Relaxed structures: Pnma Ca3AsN(100) on Cmcm TlI(001)

2 cells of Ca3AsN(100) on 4 of TlI(001), with [010] along [100]; the film is strained by −3.3% and −4.1% in the plane and +2.3% along its normal. The learned potential PET-MAD placed the film on the substrate, for up to three pairs of terminations. DFT then relaxed up to 6 Å on each side of the interface, with the rest of the substrate held and the rest of the film rigid, and the same atoms of each slab alone.

The interface (28 As, 84 Ca, 28 I, 28 N and 28 Tl atoms), relaxed in r2SCAN+rVV10:
196
Lattice="-9.1852 0 0 0 -12.8522 0 0 0 56" pbc="T T F"
I -6.893 -11.327 7.319
I -2.3 -11.327 7.319
I -4.596 -4.901 7.319
I -0.004 -4.901 7.319
Tl -6.896 -7.903 7.391
Tl -2.304 -7.903 7.391
Tl -4.6 -1.477 7.391
Tl -0.007 -1.477 7.391
Tl -4.594 -11.545 9.906
Tl -0.001 -11.545 9.906
I -4.596 -8.234 9.935
I -0.003 -8.234 9.935
Tl -6.89 -5.119 9.906
Tl -2.298 -5.119 9.906
I -6.892 -1.808 9.935
I -2.3 -1.808 9.935
I -6.889 -11.101 12.611
I -2.296 -11.101 12.611
Tl -6.889 -7.779 12.611
Tl -2.296 -7.779 12.611
I -4.593 -4.674 12.611
I 0 -4.674 12.611
Tl -4.593 -1.353 12.611
Tl 0 -1.353 12.611
Tl -4.593 -11.499 15.219
Tl 0 -11.499 15.219
I -4.593 -8.178 15.219
I 0 -8.178 15.219
Tl -6.889 -5.073 15.219
Tl -2.296 -5.073 15.219
I -6.889 -1.752 15.219
I -2.296 -1.752 15.219
I -6.889 -11.101 17.827
I -2.296 -11.101 17.827
Tl -6.889 -7.779 17.827
Tl -2.296 -7.779 17.827
I -4.593 -4.674 17.827
I 0 -4.674 17.827
Tl -4.593 -1.353 17.827
Tl 0 -1.353 17.827
Tl -4.582 -11.298 20.421
Tl -0.003 -11.3 20.424
Tl -2.296 -5.37 20.369
Tl -6.891 -5.343 20.372
I -2.295 -1.741 20.443
I -9.184 -8.075 20.5
I -4.597 -8.075 20.501
I -6.89 -1.75 20.463
Tl -4.556 -1.46 22.965
Tl -0.058 -1.447 22.985
I -6.861 -11.584 23.408
I -2.27 -11.593 23.449
I -6.845 -4.573 23.637
I -2.253 -4.521 23.591
Tl -4.294 -7.387 25.154
Tl -0.216 -7.387 25.154
Ca -9.099 -10.479 25.581
Ca -4.608 -10.48 25.581
Ca -9.16 -3.77 25.746
Ca -4.534 -3.769 25.746
Ca -6.851 -12.826 26.529
Ca -2.259 -12.605 26.713
Ca -6.848 -6.052 26.74
N -9.103 -12.264 26.92
N -4.6 -12.263 26.921
N -9.152 -5.765 26.887
N -4.544 -5.765 26.887
As -2.258 -9.093 27.079
As -6.851 -9.094 27.16
Ca -2.256 -5.775 27.254
As -2.256 -2.772 27.314
As -6.848 -2.83 27.362
Ca -4.491 -1.217 28.54
Ca -0.024 -1.217 28.54
Ca -4.514 -7.675 28.558
Ca 0.001 -7.675 28.558
Ca -8.999 -10.936 28.848
Ca -4.7 -10.936 28.848
Ca -8.958 -4.45 28.966
Ca -4.739 -4.45 28.965
As -2.257 -12.374 30.301
As -2.256 -5.939 30.309
Ca -2.257 -9.33 30.385
N -9.141 -9.109 30.393
N -4.557 -9.108 30.393
Ca -6.849 -8.979 30.414
Ca -2.257 -2.845 30.417
N -9.128 -2.69 30.446
N -4.571 -2.689 30.446
As -6.849 -5.913 30.542
Ca -6.849 -2.448 30.465
As -6.85 -12.281 30.585
Ca -4.392 -7.327 31.932
Ca -0.122 -7.328 31.934
Ca -4.392 -0.9 31.932
Ca -0.122 -0.902 31.934
Ca -8.983 -10.541 32.313
Ca -4.714 -10.542 32.313
Ca -8.983 -4.115 32.313
Ca -4.714 -4.115 32.313
As -2.259 -9.088 33.715
As -2.259 -2.662 33.715
Ca -6.848 -12.548 33.788
N -9.146 -12.333 33.834
N -4.553 -12.333 33.834
Ca -6.848 -6.122 33.788
N -9.146 -5.907 33.834
N -4.553 -5.907 33.834
Ca -2.256 -12.117 33.876
Ca -2.256 -5.691 33.876
As -6.848 -9.152 33.952
As -6.848 -2.725 33.952
Ca -4.391 -7.698 35.357
Ca -0.122 -7.699 35.358
Ca -4.391 -1.272 35.357
Ca -0.122 -1.273 35.358
Ca -8.986 -10.911 35.731
Ca -4.717 -10.912 35.733
Ca -8.986 -4.485 35.731
Ca -4.717 -4.486 35.733
As -2.258 -12.364 37.134
As -2.258 -5.938 37.134
Ca -6.85 -8.903 37.21
Ca -6.85 -2.477 37.21
Ca -2.256 -9.334 37.298
N -9.147 -9.12 37.256
N -4.556 -9.119 37.256
Ca -2.256 -2.908 37.298
N -9.147 -2.694 37.256
N -4.556 -2.693 37.256
As -6.855 -12.301 37.373
As -6.855 -5.875 37.373
Ca -4.392 -7.327 38.776
Ca -0.122 -7.328 38.778
Ca -4.392 -0.9 38.776
Ca -0.122 -0.902 38.778
Ca -8.983 -10.541 39.157
Ca -4.714 -10.542 39.157
Ca -8.983 -4.115 39.157
Ca -4.714 -4.115 39.157
Ca -6.848 -12.548 40.632
As -2.259 -9.088 40.559
Ca -6.848 -6.122 40.632
As -2.259 -2.662 40.559
N -9.146 -12.333 40.678
N -4.553 -12.333 40.678
Ca -2.256 -12.117 40.72
N -9.146 -5.907 40.678
N -4.553 -5.907 40.678
Ca -2.256 -5.691 40.72
As -6.848 -9.152 40.796
As -6.848 -2.725 40.796
Ca -4.391 -7.698 42.201
Ca -0.122 -7.699 42.202
Ca -4.391 -1.272 42.201
Ca -0.122 -1.273 42.202
Ca -8.986 -10.911 42.575
Ca -4.717 -10.912 42.577
Ca -8.986 -4.485 42.575
Ca -4.717 -4.486 42.577
As -2.259 -12.354 43.914
As -2.259 -5.928 43.914
Ca -2.257 -9.311 44.083
N -9.156 -9.136 44.075
N -4.546 -9.135 44.075
Ca -6.85 -8.941 44.114
Ca -2.258 -2.885 44.083
N -9.156 -2.71 44.075
N -4.546 -2.709 44.075
Ca -6.85 -2.515 44.114
As -6.854 -12.279 44.192
As -6.854 -5.853 44.192
Ca -4.428 -7.3 45.561
Ca -0.09 -7.302 45.563
Ca -4.428 -0.874 45.561
Ca -0.09 -0.876 45.563
Ca -9.085 -10.585 45.989
Ca -4.619 -10.584 45.989
Ca -9.085 -4.159 45.989
Ca -4.619 -4.158 45.989
As -2.262 -9.036 47.204
As -2.262 -2.61 47.204
As -6.851 -9.015 47.268
As -6.851 -2.589 47.268
N -9.182 -12.485 47.572
N -4.526 -12.485 47.571
Ca -6.853 -12.166 47.625
N -9.182 -6.059 47.572
N -4.526 -6.059 47.571
Ca -6.853 -5.74 47.625
Ca -2.26 -11.98 47.822
Ca -2.26 -5.554 47.822
Ca -9.17 -7.981 48.669
Ca -4.538 -7.981 48.667
Ca -9.17 -1.555 48.669
Ca -4.538 -1.555 48.667

The strained slab of Pnma Ca3AsN(100) alone (28 As, 84 Ca and 28 N atoms), relaxed in r2SCAN+rVV10:
140
Lattice="-9.1852 0 0 0 -12.8522 0 0 0 35.84" pbc="T T F"
Ca -9.129 -10.227 6.512
Ca -4.568 -10.226 6.511
Ca -9.129 -3.8 6.512
Ca -4.569 -3.8 6.512
Ca -6.849 -12.684 7.372
Ca -6.849 -6.259 7.371
Ca -2.256 -12.487 7.569
N -9.111 -12.163 7.593
N -4.587 -12.163 7.593
Ca -2.256 -6.058 7.571
N -9.11 -5.737 7.594
N -4.588 -5.736 7.593
As -2.256 -9.224 7.886
As -2.256 -2.798 7.886
As -6.849 -9.204 7.953
As -6.849 -2.778 7.954
Ca -4.484 -7.666 9.19
Ca -0.028 -7.666 9.19
Ca -4.484 -1.24 9.19
Ca -0.028 -1.24 9.191
Ca -9.011 -10.941 9.612
Ca -4.686 -10.941 9.611
Ca -9.01 -4.515 9.612
Ca -4.687 -4.515 9.611
As -2.256 -12.406 10.942
As -2.256 -5.979 10.942
Ca -2.256 -9.307 11.073
N -9.136 -9.112 11.082
N -4.561 -9.112 11.081
Ca -6.849 -8.936 11.104
Ca -2.256 -2.881 11.072
N -9.135 -2.686 11.082
N -4.562 -2.686 11.082
Ca -6.849 -2.509 11.105
As -6.848 -12.323 11.236
As -6.848 -5.897 11.237
Ca -4.39 -7.33 12.598
Ca -0.121 -7.332 12.6
Ca -4.39 -0.904 12.598
Ca -0.121 -0.906 12.6
Ca -8.982 -10.545 12.979
Ca -4.713 -10.545 12.978
Ca -8.982 -4.119 12.979
Ca -4.713 -4.119 12.978
As -2.257 -9.092 14.38
As -2.257 -2.666 14.38
Ca -6.847 -12.551 14.453
N -9.145 -12.336 14.5
N -4.552 -12.337 14.5
Ca -2.255 -12.121 14.542
Ca -6.847 -6.125 14.453
N -9.145 -5.91 14.5
N -4.552 -5.911 14.5
Ca -2.255 -5.694 14.542
As -6.847 -9.155 14.617
As -6.847 -2.729 14.617
Ca -4.389 -7.702 16.023
Ca -0.121 -7.702 16.023
Ca -4.389 -1.276 16.023
Ca -0.121 -1.276 16.023
Ca -8.985 -10.914 16.397
Ca -4.716 -10.915 16.398
Ca -8.985 -4.488 16.397
Ca -4.716 -4.489 16.398
As -2.257 -12.367 17.8
As -2.257 -5.941 17.8
N -9.146 -9.123 17.922
N -4.554 -9.122 17.922
Ca -6.849 -8.906 17.875
N -9.146 -2.697 17.922
N -4.554 -2.696 17.922
Ca -6.849 -2.48 17.875
As -6.854 -12.304 18.038
Ca -2.255 -9.338 17.963
As -6.854 -5.878 18.038
Ca -2.255 -2.911 17.963
Ca -4.39 -7.33 19.442
Ca -0.121 -7.332 19.443
Ca -4.39 -0.904 19.442
Ca -0.121 -0.906 19.443
Ca -8.982 -10.545 19.823
Ca -4.713 -10.545 19.822
Ca -8.982 -4.119 19.823
Ca -4.713 -4.119 19.822
As -2.257 -9.092 21.224
As -2.257 -2.666 21.224
Ca -6.847 -12.551 21.297
N -9.145 -12.336 21.343
N -4.552 -12.337 21.343
Ca -6.847 -6.125 21.297
N -9.145 -5.91 21.343
N -4.552 -5.911 21.343
Ca -2.255 -12.121 21.386
Ca -2.255 -5.694 21.386
As -6.847 -9.155 21.461
As -6.847 -2.729 21.461
Ca -4.389 -7.702 22.867
Ca -0.121 -7.702 22.867
Ca -4.389 -1.276 22.867
Ca -0.121 -1.276 22.867
Ca -8.985 -10.914 23.241
Ca -4.716 -10.915 23.242
Ca -8.985 -4.488 23.241
Ca -4.716 -4.489 23.242
As -2.258 -12.357 24.58
As -2.258 -5.931 24.58
Ca -2.256 -9.315 24.748
N -9.155 -9.139 24.74
N -4.545 -9.139 24.74
Ca -2.256 -2.889 24.748
N -9.155 -2.713 24.74
N -4.545 -2.713 24.74
Ca -6.849 -8.945 24.779
Ca -6.849 -2.519 24.779
As -6.852 -12.282 24.858
As -6.852 -5.856 24.858
Ca -4.427 -7.304 26.227
Ca -0.089 -7.305 26.229
Ca -4.427 -0.878 26.227
Ca -0.089 -0.879 26.229
Ca -9.084 -10.588 26.654
Ca -4.618 -10.588 26.655
Ca -9.084 -4.162 26.654
Ca -4.618 -4.162 26.655
As -6.85 -9.018 27.933
As -2.261 -9.039 27.869
As -6.85 -2.592 27.933
As -2.261 -2.613 27.869
N -9.181 -12.488 28.238
N -4.525 -12.488 28.236
N -9.181 -6.062 28.238
N -4.525 -6.062 28.236
Ca -6.852 -12.169 28.29
Ca -6.852 -5.743 28.29
Ca -2.259 -11.983 28.487
Ca -2.259 -5.557 28.487
Ca -9.169 -7.985 29.334
Ca -4.537 -7.984 29.332
Ca -9.169 -1.559 29.334
Ca -4.537 -1.558 29.332

The interface (28 As, 84 Ca, 28 I, 28 N and 28 Tl atoms), relaxed in r2SCAN+rVV10:
196
Lattice="-9.1852 0 0 0 -12.8522 0 0 0 56" pbc="T T F"
I -6.893 -11.327 7.415
I -2.3 -11.327 7.415
I -4.596 -4.901 7.415
I -0.004 -4.901 7.415
Tl -6.896 -7.903 7.486
Tl -2.304 -7.903 7.486
Tl -4.6 -1.477 7.486
Tl -0.007 -1.477 7.486
Tl -4.594 -11.545 10.001
Tl -0.001 -11.545 10.001
I -4.596 -8.234 10.031
I -0.003 -8.234 10.031
Tl -6.89 -5.119 10.001
Tl -2.298 -5.119 10.001
I -6.892 -1.808 10.031
I -2.3 -1.808 10.031
I -6.889 -11.101 12.707
I -2.296 -11.101 12.707
Tl -6.889 -7.779 12.707
Tl -2.296 -7.779 12.707
I -4.593 -4.674 12.707
I 0 -4.674 12.707
Tl -4.593 -1.353 12.707
Tl 0 -1.353 12.707
Tl -4.593 -11.499 15.314
Tl 0 -11.499 15.314
I -4.593 -8.178 15.314
I 0 -8.178 15.314
Tl -6.889 -5.073 15.314
Tl -2.296 -5.073 15.314
I -6.889 -1.752 15.314
I -2.296 -1.752 15.314
I -6.889 -11.101 17.922
I -2.296 -11.101 17.922
Tl -6.889 -7.779 17.922
Tl -2.296 -7.779 17.922
I -4.593 -4.674 17.922
I 0 -4.674 17.922
Tl -4.593 -1.353 17.922
Tl 0 -1.353 17.922
Tl -0.108 -11.319 20.392
Tl -2.189 -4.915 20.383
I -4.712 -8.282 20.517
I -6.757 -1.86 20.524
I -0.156 -7.994 20.592
I -2.134 -1.575 20.59
Tl -4.647 -11.794 20.721
Tl -6.829 -5.376 20.694
I -7.531 -10.733 23.212
Tl -3.288 -7.679 23.198
I -3.893 -4.307 23.223
Tl -8.256 -1.269 23.15
I -2.974 -11.306 23.643
I -8.47 -4.862 23.616
Tl -5.854 -6.864 25.202
Tl -5.658 -0.419 25.181
Ca -5.388 -9.829 25.3
Ca -6.041 -3.393 25.284
Ca -0.971 -7.339 25.548
Ca -1.319 -0.911 25.559
Ca -8.167 -11.329 26.337
Ca -3.325 -4.983 26.34
N -5.738 -11.578 26.716
N -5.741 -5.147 26.707
N -1.208 -5.502 26.838
N -1.086 -11.935 26.863
Ca -3.324 -11.663 27.033
Ca -8.163 -5.152 26.97
As -8.07 -2.094 27.044
As -3.408 -8.493 27.088
As -7.878 -8.407 27.054
As -3.613 -1.986 27.057
Ca -5.629 -6.879 28.476
Ca -5.991 -0.469 28.46
Ca -1.079 -10.069 28.581
Ca -1.306 -3.634 28.562
Ca -5.775 -10.116 28.673
Ca -1.343 -6.802 28.668
Ca -5.608 -3.697 28.671
Ca -0.753 -0.392 28.66
As -8.032 -5.27 30.163
Ca -3.444 -1.779 30.192
As -7.997 -11.594 30.268
As -3.427 -11.591 30.316
Ca -8.024 -8.506 30.283
N -1.142 -8.454 30.302
N -5.718 -8.418 30.279
Ca -3.442 -8.443 30.298
N -5.747 -1.997 30.272
N -1.144 -2.024 30.29
As -3.45 -5.194 30.365
Ca -8.028 -2.325 30.368
Ca -5.894 -6.654 31.798
Ca -0.978 -6.652 31.796
Ca -5.894 -0.228 31.798
Ca -0.978 -0.226 31.796
Ca -5.57 -9.867 32.177
Ca -1.301 -9.867 32.177
Ca -5.57 -3.44 32.177
Ca -1.301 -3.441 32.177
As -8.03 -8.413 33.579
As -8.03 -1.987 33.579
Ca -3.435 -11.873 33.652
N -5.733 -11.658 33.698
N -1.14 -11.658 33.698
Ca -8.028 -11.443 33.74
Ca -3.435 -5.447 33.652
N -5.733 -5.232 33.698
N -1.14 -5.232 33.698
Ca -8.028 -5.016 33.74
As -3.435 -8.477 33.816
As -3.435 -2.051 33.816
Ca -5.894 -7.024 35.222
Ca -0.977 -7.023 35.221
Ca -5.894 -0.598 35.222
Ca -0.977 -0.597 35.221
Ca -5.573 -10.236 35.595
Ca -1.304 -10.237 35.597
Ca -5.573 -3.81 35.595
Ca -1.304 -3.811 35.597
As -8.03 -11.689 36.998
As -8.03 -5.263 36.998
N -5.734 -8.445 37.12
N -1.142 -8.444 37.12
Ca -3.436 -8.228 37.074
N -5.734 -2.019 37.12
N -1.142 -2.018 37.12
Ca -3.436 -1.802 37.074
As -3.441 -11.626 37.237
Ca -8.028 -8.659 37.162
As -3.441 -5.2 37.237
Ca -8.028 -2.233 37.162
Ca -5.894 -6.654 38.642
Ca -0.978 -6.652 38.64
Ca -5.894 -0.228 38.642
Ca -0.978 -0.226 38.64
Ca -5.57 -9.867 39.021
Ca -1.301 -9.867 39.021
Ca -5.57 -3.44 39.021
Ca -1.301 -3.441 39.021
As -8.03 -8.413 40.423
As -8.03 -1.987 40.423
Ca -3.435 -11.873 40.496
N -5.733 -11.658 40.542
N -1.14 -11.658 40.542
Ca -3.435 -5.447 40.496
N -5.733 -5.232 40.542
N -1.14 -5.232 40.542
Ca -8.028 -11.443 40.584
Ca -8.028 -5.016 40.584
As -3.435 -8.477 40.66
As -3.435 -2.051 40.66
Ca -5.894 -7.024 42.066
Ca -0.977 -7.023 42.065
Ca -5.894 -0.598 42.066
Ca -0.977 -0.597 42.065
Ca -5.573 -10.236 42.439
Ca -1.304 -10.237 42.441
Ca -5.573 -3.81 42.439
Ca -1.304 -3.811 42.441
As -8.058 -11.7 43.867
N -5.734 -8.486 43.931
N -1.134 -8.433 43.921
Ca -3.435 -8.251 43.943
As -8.058 -5.274 43.867
N -5.734 -2.06 43.931
N -1.134 -2.007 43.921
Ca -3.435 -1.825 43.943
As -3.442 -11.648 44.029
Ca -8.021 -8.6 43.987
As -3.442 -5.222 44.029
Ca -8.021 -2.174 43.987
Ca -5.819 -6.692 45.428
Ca -5.819 -0.266 45.428
Ca -1.23 -10.086 45.565
Ca -1.23 -3.66 45.565
Ca -1.058 -6.808 45.692
Ca -1.058 -0.382 45.692
Ca -5.635 -9.985 45.872
Ca -5.635 -3.558 45.872
As -8.024 -8.426 47.089
As -3.406 -8.396 47.101
As -8.024 -2 47.089
As -3.406 -1.97 47.101
N -5.727 -11.925 47.44
N -5.727 -5.499 47.44
Ca -3.401 -11.74 47.531
N -1.127 -11.323 47.497
Ca -3.401 -5.314 47.531
N -1.127 -4.897 47.497
Ca -8.024 -11.596 47.551
Ca -8.024 -5.17 47.551
Ca -5.737 -7.424 48.54
Ca -5.737 -0.998 48.54
Ca -1.144 -9.4 48.598
Ca -1.144 -2.974 48.598

The strained slab of Pnma Ca3AsN(100) alone (28 As, 84 Ca and 28 N atoms), relaxed in r2SCAN+rVV10:
140
Lattice="-9.1852 0 0 0 -12.8522 0 0 0 36" pbc="T T F"
Ca -1.132 -7.529 6.518
Ca -1.132 -1.104 6.517
Ca -5.731 -9.445 6.58
Ca -5.73 -3.02 6.58
N -1.149 -12.01 7.603
Ca -3.437 -11.716 7.577
Ca -8.058 -11.598 7.609
N -1.149 -5.583 7.605
Ca -3.437 -5.29 7.579
Ca -8.057 -5.172 7.609
N -5.734 -11.389 7.669
N -5.734 -4.964 7.669
As -8.057 -8.503 8
As -3.433 -8.472 8.015
As -8.056 -2.077 7.999
As -3.433 -2.046 8.015
Ca -5.816 -6.925 9.257
Ca -5.816 -0.498 9.256
Ca -1.206 -10.084 9.433
Ca -1.205 -3.657 9.431
Ca -1.064 -6.816 9.543
Ca -1.064 -0.39 9.541
Ca -5.65 -10.21 9.688
Ca -5.651 -3.784 9.688
As -8.026 -11.683 11.052
Ca -3.438 -8.307 11.143
As -8.026 -5.257 11.053
Ca -3.438 -1.881 11.143
As -3.401 -11.63 11.221
Ca -8.025 -8.636 11.187
N -1.141 -8.464 11.178
N -5.726 -8.415 11.17
As -3.401 -5.203 11.221
Ca -8.026 -2.209 11.187
N -5.726 -1.988 11.17
N -1.141 -2.038 11.178
Ca -5.889 -6.659 12.679
Ca -0.973 -6.657 12.677
Ca -5.889 -0.233 12.679
Ca -0.973 -0.231 12.677
Ca -5.565 -9.872 13.059
Ca -1.295 -9.872 13.058
Ca -5.565 -3.446 13.059
Ca -1.295 -3.446 13.058
Ca -3.429 -11.879 14.533
As -8.025 -8.419 14.46
Ca -3.429 -5.452 14.533
As -8.025 -1.993 14.46
N -5.728 -11.664 14.579
N -1.135 -11.664 14.579
Ca -8.023 -11.448 14.622
N -5.728 -5.238 14.579
N -1.135 -5.238 14.579
Ca -8.023 -5.022 14.622
As -3.43 -8.482 14.697
As -3.43 -2.056 14.697
Ca -5.889 -7.03 16.103
Ca -0.972 -7.029 16.103
Ca -5.889 -0.604 16.103
Ca -0.972 -0.603 16.103
Ca -5.567 -10.241 16.476
Ca -1.298 -10.243 16.478
Ca -5.567 -3.815 16.476
Ca -1.298 -3.817 16.478
As -8.025 -11.694 17.88
As -8.025 -5.268 17.88
Ca -8.023 -8.665 18.043
N -5.728 -8.451 18.002
N -1.137 -8.45 18.001
Ca -3.431 -8.234 17.955
Ca -8.023 -2.239 18.043
N -5.728 -2.025 18.002
N -1.137 -2.023 18.001
Ca -3.431 -1.808 17.955
As -3.436 -11.632 18.118
As -3.436 -5.206 18.118
Ca -5.889 -6.659 19.523
Ca -0.973 -6.657 19.521
Ca -5.889 -0.233 19.523
Ca -0.973 -0.231 19.521
Ca -5.565 -9.872 19.902
Ca -1.295 -9.872 19.902
Ca -5.565 -3.446 19.902
Ca -1.295 -3.446 19.902
As -8.025 -8.419 21.304
As -8.025 -1.993 21.304
Ca -3.429 -11.879 21.377
N -5.728 -11.664 21.423
N -1.135 -11.664 21.423
Ca -3.429 -5.452 21.377
N -5.728 -5.238 21.423
N -1.135 -5.238 21.423
Ca -8.023 -11.448 21.466
As -3.43 -8.482 21.541
Ca -8.023 -5.022 21.466
As -3.43 -2.056 21.541
Ca -5.889 -7.03 22.947
Ca -0.972 -7.029 22.947
Ca -5.889 -0.604 22.947
Ca -0.972 -0.603 22.947
Ca -5.567 -10.241 23.32
Ca -1.298 -10.243 23.322
Ca -5.567 -3.815 23.32
Ca -1.298 -3.817 23.322
As -8.053 -11.706 24.748
As -8.053 -5.28 24.748
N -5.728 -8.492 24.813
N -1.128 -8.438 24.802
Ca -3.43 -8.256 24.824
N -5.728 -2.066 24.813
N -1.128 -2.012 24.802
Ca -3.43 -1.83 24.824
As -3.436 -11.654 24.91
Ca -8.016 -8.605 24.868
As -3.436 -5.228 24.91
Ca -8.016 -2.179 24.868
Ca -5.814 -6.697 26.309
Ca -5.814 -0.271 26.309
Ca -1.225 -10.091 26.446
Ca -1.225 -3.665 26.446
Ca -1.053 -6.814 26.573
Ca -1.053 -0.388 26.573
Ca -5.63 -9.99 26.753
Ca -5.63 -3.564 26.753
As -8.019 -8.432 27.97
As -3.401 -8.401 27.982
As -8.019 -2.006 27.97
As -3.401 -1.975 27.982
N -5.721 -11.93 28.322
N -5.721 -5.504 28.322
Ca -3.395 -11.746 28.412
Ca -8.018 -11.601 28.433
N -1.121 -11.328 28.378
Ca -3.395 -5.319 28.412
Ca -8.018 -5.175 28.433
N -1.121 -4.902 28.378
Ca -5.732 -7.429 29.421
Ca -5.732 -1.003 29.421
Ca -1.138 -9.405 29.479
Ca -1.138 -2.979 29.479
